Relaxed point defects in Zn3S5Be2 (Cm)

Each is one defect in a periodic cell, named by the atoms that it adds and removes. Nearby atoms may have rearranged, and its site needn't be the most stable one. Unless it was free, the lattice is the bulk crystal's, which may come from another functional.

Be in place of one S atom (Be17S39Zn24, charge -1, atomic moments summing to 0.6 μB), relaxed in r2SCAN:
80
Lattice="1.0226 7.3037 -7.2674 -1.0226 7.3037 7.2674 13.0976 1.8259 0" pbc="T T T"
Zn 3.702 7.309 -6.825
Zn 8.787 7.309 -6.079
S 10.155 9.151 -5.863
Zn 13.817 7.32 -5.31
Zn 0.781 9.228 -5.348
S 2.128 7.332 -5.127
Be 5.953 5.471 -4.651
Be 5.934 9.121 -4.624
S 7.097 7.31 -4.453
S 7.083 10.93 -4.365
Be 11.024 5.495 -3.943
Be 11.008 9.114 -3.927
S 12.161 10.966 -3.79
S 12.166 7.307 -3.704
Be 3.192 7.302 -3.296
S 4.395 5.484 -3.206
S 4.388 9.106 -3.16
Be 3.227 10.945 -3.239
Be 8.239 7.329 -2.682
S 9.321 5.442 -2.637
Be 8.303 10.912 -2.585
S 9.46 9.091 -2.489
S 9.467 12.772 -2.471
Zn 0.394 1.918 -1.862
Zn 0.345 9.089 -1.842
S 1.901 3.659 -1.731
S 1.812 7.294 -1.706
S 1.768 10.941 -1.692
Zn 0.355 5.475 -1.558
Zn 5.509 5.481 -1.15
Zn 5.53 9.124 -1.142
Zn 5.529 12.771 -1.128
S 6.889 3.633 -1.006
S 6.925 7.296 -0.993
S 6.93 10.946 -0.981
Zn 9.905 5.999 -0.502
Zn 10.566 2.018 -0.417
Zn 10.715 8.385 -0.376
Zn 10.592 12.692 -0.413
S 11.903 4.134 -0.185
Be 11.996 6.399 -0.169
S 11.842 10.71 -0.197
S 11.891 14.677 -0.191
Zn 2.718 3.644 0.442
Zn 2.708 7.308 0.442
Zn 2.688 10.951 0.437
S 4.099 1.811 0.696
S 4.115 5.48 0.712
S 4.1 9.13 0.691
S 4.081 12.782 0.686
Zn 7.634 3.58 1.203
Zn 7.779 10.916 1.185
Zn 7.675 7.342 1.252
S 9.142 9.089 1.399
S 9.13 12.773 1.405
S 8.924 5.428 1.495
Zn -0.193 5.477 1.626
Zn 12.812 10.922 1.883
S 1.109 10.951 2.131
S 1.233 3.661 2.212
S 1.154 7.299 2.158
Be 4.921 9.117 2.634
Be 4.923 5.47 2.668
S 6.08 10.925 2.819
S 6.072 7.305 2.913
Be 9.993 5.499 3.317
Be 9.998 9.098 3.302
S 11.167 7.3 3.435
S 11.136 10.957 3.503
Be 2.204 10.951 3.945
Be 2.165 7.305 3.989
S 3.359 5.485 4.122
S 3.361 9.119 4.07
Be 7.198 10.923 4.615
Be 7.267 7.298 4.7
S 8.443 9.149 4.784
Zn -0.665 5.486 5.361
S 0.738 7.33 5.568
Zn 4.473 9.114 6.109
S 5.896 7.302 6.293

Be in place of one S atom (Be17S39Zn24, charge -3, atomic moments summing to 0.6 μB), relaxed in r2SCAN:
80
Lattice="1.0226 7.3037 -7.2674 -1.0226 7.3037 7.2674 13.0976 1.8259 0" pbc="T T T"
Zn 3.703 7.317 -6.819
Zn 8.741 7.313 -6.082
S 10.097 9.141 -5.884
Zn 13.831 11.012 -5.377
Zn 0.762 5.471 -5.335
S 2.152 7.318 -5.117
Be 5.935 5.474 -4.636
Be 5.948 9.145 -4.642
S 7.084 7.301 -4.437
S 7.087 10.974 -4.427
Be 10.977 5.488 -3.992
Be 10.982 9.114 -3.97
S 12.119 7.294 -3.874
S 12.138 10.945 -3.776
Be 3.216 7.328 -3.292
Be 3.212 10.919 -3.266
S 4.384 5.479 -3.202
S 4.424 9.126 -3.176
S 9.401 5.473 -2.571
Be 8.257 7.296 -2.648
S 9.366 9.151 -2.575
Be 8.239 10.951 -2.63
S 9.41 12.777 -2.484
Zn 0.351 1.867 -1.842
S 1.878 3.602 -1.763
Zn 13.303 7.161 -1.765
S 1.844 7.281 -1.766
Zn 0.337 9.022 -1.832
S 1.785 10.911 -1.694
Zn 5.484 5.484 -1.146
Zn 5.513 9.101 -1.127
Zn 5.503 12.776 -1.138
S 6.904 3.676 -0.987
S 6.914 7.286 -0.989
S 6.889 10.95 -0.99
Zn 10.7 6.041 -0.54
Zn 10.565 1.888 -0.414
Zn 10.41 8.67 -0.443
Zn 10.577 12.746 -0.435
S 11.864 3.748 -0.195
S 11.834 10.873 -0.198
S 11.914 14.622 -0.175
Be 12.146 7.523 -0.118
Zn 2.611 3.671 0.432
Zn 2.591 7.26 0.418
Zn 2.682 10.922 0.443
S 4.074 1.842 0.7
S 4.069 5.473 0.696
S 4.075 9.089 0.697
S 4.07 12.772 0.692
Zn 7.741 3.7 1.198
Zn 7.751 7.275 1.222
Zn 7.689 10.965 1.203
S 9.119 5.473 1.412
S 9.075 12.78 1.362
S 9.015 9.158 1.468
Zn 12.681 7.28 1.837
Zn 12.812 10.855 1.868
S 1.124 10.921 2.145
S 1.166 3.639 2.228
S 1.188 7.301 2.244
Be 4.898 5.476 2.638
Be 4.928 9.111 2.628
S 6.075 7.287 2.868
S 6.05 10.954 2.859
Be 9.954 5.487 3.319
Be 9.956 9.119 3.335
S 11.121 10.952 3.482
S 11.068 7.3 3.606
Be 2.205 7.334 4.009
Be 2.207 10.921 3.957
S 3.356 5.475 4.11
S 3.411 9.126 4.1
Be 7.231 7.303 4.671
Be 7.234 10.982 4.65
S 8.389 9.14 4.798
Zn -0.633 5.459 5.411
S 0.768 7.306 5.576
Zn 4.49 9.165 6.148
S 5.862 7.31 6.28

One interstitial Be atom (Be33S80Zn48, charge +2), relaxed in r2SCAN:
161
Lattice="2.0453 0 -14.5347 12.0749 -5.4778 7.2673 -13.0976 -9.1296 0" pbc="T T T"
S -6.964 -7.3 -13.829
Zn -3.519 -5.472 -13.364
S -1.929 -3.713 -13.13
Zn 1.786 -1.801 -12.606
S -9.913 -9.121 -12.382
Be -6.157 -7.308 -11.881
S -4.966 -9.111 -11.654
S -4.994 -5.475 -11.639
Be -1.098 -7.39 -11.149
S 0.062 -5.477 -11.072
Be -1.095 -3.565 -11.147
S 0.082 -1.816 -11.034
Be -8.874 -9.127 -10.551
Be 4.26 -3.641 -10.54
S -7.706 -7.305 -10.44
S 5.408 -1.818 -10.44
Be 9.271 -3.651 -9.865
S -2.64 -10.958 -9.756
Be -3.825 -9.146 -9.849
Be -3.827 -5.479 -9.849
S -2.645 -3.648 -9.751
S -2.642 -7.308 -9.749
Zn 1.402 -9.15 -9.117
Zn 1.407 -1.809 -9.112
S -10.277 -9.125 -8.972
S 2.828 -7.326 -8.972
Zn 1.509 -5.471 -8.983
S 2.835 -3.627 -8.97
Zn -6.567 -10.961 -8.401
Zn -6.578 -7.309 -8.409
Zn 6.519 -5.474 -8.409
S 7.917 -7.322 -8.265
S -5.179 -5.48 -8.254
S -5.179 -9.13 -8.25
S 7.924 -3.661 -8.248
Zn -1.563 -10.961 -7.682
Zn -1.558 -7.329 -7.671
Zn 11.535 -5.456 -7.696
Zn -1.568 -3.629 -7.67
S -0.185 -5.477 -7.471
S -0.168 -12.779 -7.45
S -0.169 -9.137 -7.446
S -0.171 -1.824 -7.448
Zn 3.715 -10.961 -6.825
Zn -9.373 -9.124 -6.825
Zn 3.723 -7.305 -6.801
Zn 3.728 -3.636 -6.797
S 5.107 -9.135 -6.561
S -7.985 -7.304 -6.566
S 5.106 -5.477 -6.559
S 5.112 -1.819 -6.561
Zn -4.373 -9.142 -6.071
Zn 8.634 -7.215 -6.094
Zn -4.374 -5.483 -6.079
Zn 8.727 -3.664 -6.067
S -2.995 -10.966 -5.853
S -2.993 -7.307 -5.856
S -2.997 -3.654 -5.854
S 10.116 -5.507 -5.849
Zn 0.759 -12.777 -5.344
Zn 0.761 -9.14 -5.341
Zn 0.748 -5.479 -5.349
Zn 0.764 -1.816 -5.345
S 2.158 -10.957 -5.109
S -10.937 -9.128 -5.111
S 2.145 -7.303 -5.103
S 2.145 -3.655 -5.103
Be -7.158 -10.962 -4.619
Be 5.912 -9.123 -4.611
Be -7.157 -7.31 -4.625
Be 5.934 -5.469 -4.615
S -5.999 -9.136 -4.401
S 7.1 -7.318 -4.388
S -5.992 -5.481 -4.404
S 7.102 -3.659 -4.395
Be -2.111 -10.965 -3.956
Be -2.102 -7.322 -3.97
Be -2.102 -3.635 -3.969
Be 10.988 -5.466 -3.936
S -0.953 -12.784 -3.78
S -0.955 -9.136 -3.78
S -0.966 -5.478 -3.755
S -0.952 -1.823 -3.779
Be 3.194 -10.959 -3.281
Be -9.897 -9.132 -3.287
Be 3.191 -7.297 -3.276
Be 3.197 -3.657 -3.28
S 4.358 -9.124 -3.17
S -8.726 -7.306 -3.186
S 4.366 -5.48 -3.171
S 4.367 -1.832 -3.176
Be -4.853 -9.154 -2.621
Be 8.248 -7.288 -2.586
Be -4.855 -5.481 -2.621
Be 8.247 -3.655 -2.598
S -3.664 -10.959 -2.494
S -3.677 -7.31 -2.526
S 9.434 -5.478 -2.489
S -3.681 -3.648 -2.527
Zn 0.369 -12.787 -1.875
Zn 0.374 -9.153 -1.888
Zn 0.42 -5.477 -1.929
Zn 0.386 -1.802 -1.888
S 1.788 -10.964 -1.705
S -11.303 -9.12 -1.706
S 1.769 -7.31 -1.682
S 1.774 -3.647 -1.684
Zn -7.6 -10.961 -1.15
Zn -7.626 -7.307 -1.152
Zn 5.5 -9.133 -1.145
Zn 5.506 -5.474 -1.142
S -6.202 -9.113 -1.001
S 6.893 -7.306 -0.988
S -6.213 -5.482 -1.008
S 6.9 -3.647 -0.984
Zn -2.569 -7.426 -0.543
Zn -2.574 -3.531 -0.545
Zn -2.585 -10.979 -0.429
Zn 10.514 -5.474 -0.417
S -1.19 -12.785 -0.185
S -1.176 -9.156 -0.176
S -1.175 -1.801 -0.183
S -1.303 -5.477 -0.07
Zn 2.702 -10.962 0.438
Zn -10.396 -9.127 0.439
Zn 2.737 -7.313 0.44
Zn 2.735 -3.64 0.441
S 4.095 -9.142 0.703
S 4.09 -5.476 0.705
S 4.099 -1.812 0.707
Zn -5.484 -9.213 1.168
Zn 7.705 -7.297 1.187
Zn 7.709 -3.647 1.194
S -4.007 -10.927 1.416
S -3.976 -7.236 1.404
S 9.082 -5.473 1.413
Be -2.783 -5.476 1.498
Zn -0.266 -12.789 1.922
Zn -0.259 -9.152 1.938
Zn -0.083 -5.475 1.981
S 1.135 -10.965 2.151
S 1.161 -7.339 2.16
S 1.164 -3.613 2.163
Be 4.926 -9.13 2.644
Be 4.93 -5.472 2.646
Be -8.172 -10.96 2.652
S 6.08 -7.3 2.863
S 6.087 -3.647 2.87
Be -3.135 -10.97 3.329
Be 9.966 -5.473 3.312
S -1.977 -12.781 3.487
S -1.968 -9.14 3.501
Be 2.175 -10.964 3.977
Be 2.207 -7.311 3.992
S 3.353 -9.136 4.083
S 3.357 -5.479 4.088
Be 7.222 -7.281 4.646
S 8.411 -5.478 4.773
Zn -0.656 -12.781 5.392
S 0.773 -10.963 5.56
Zn 4.454 -9.133 6.118
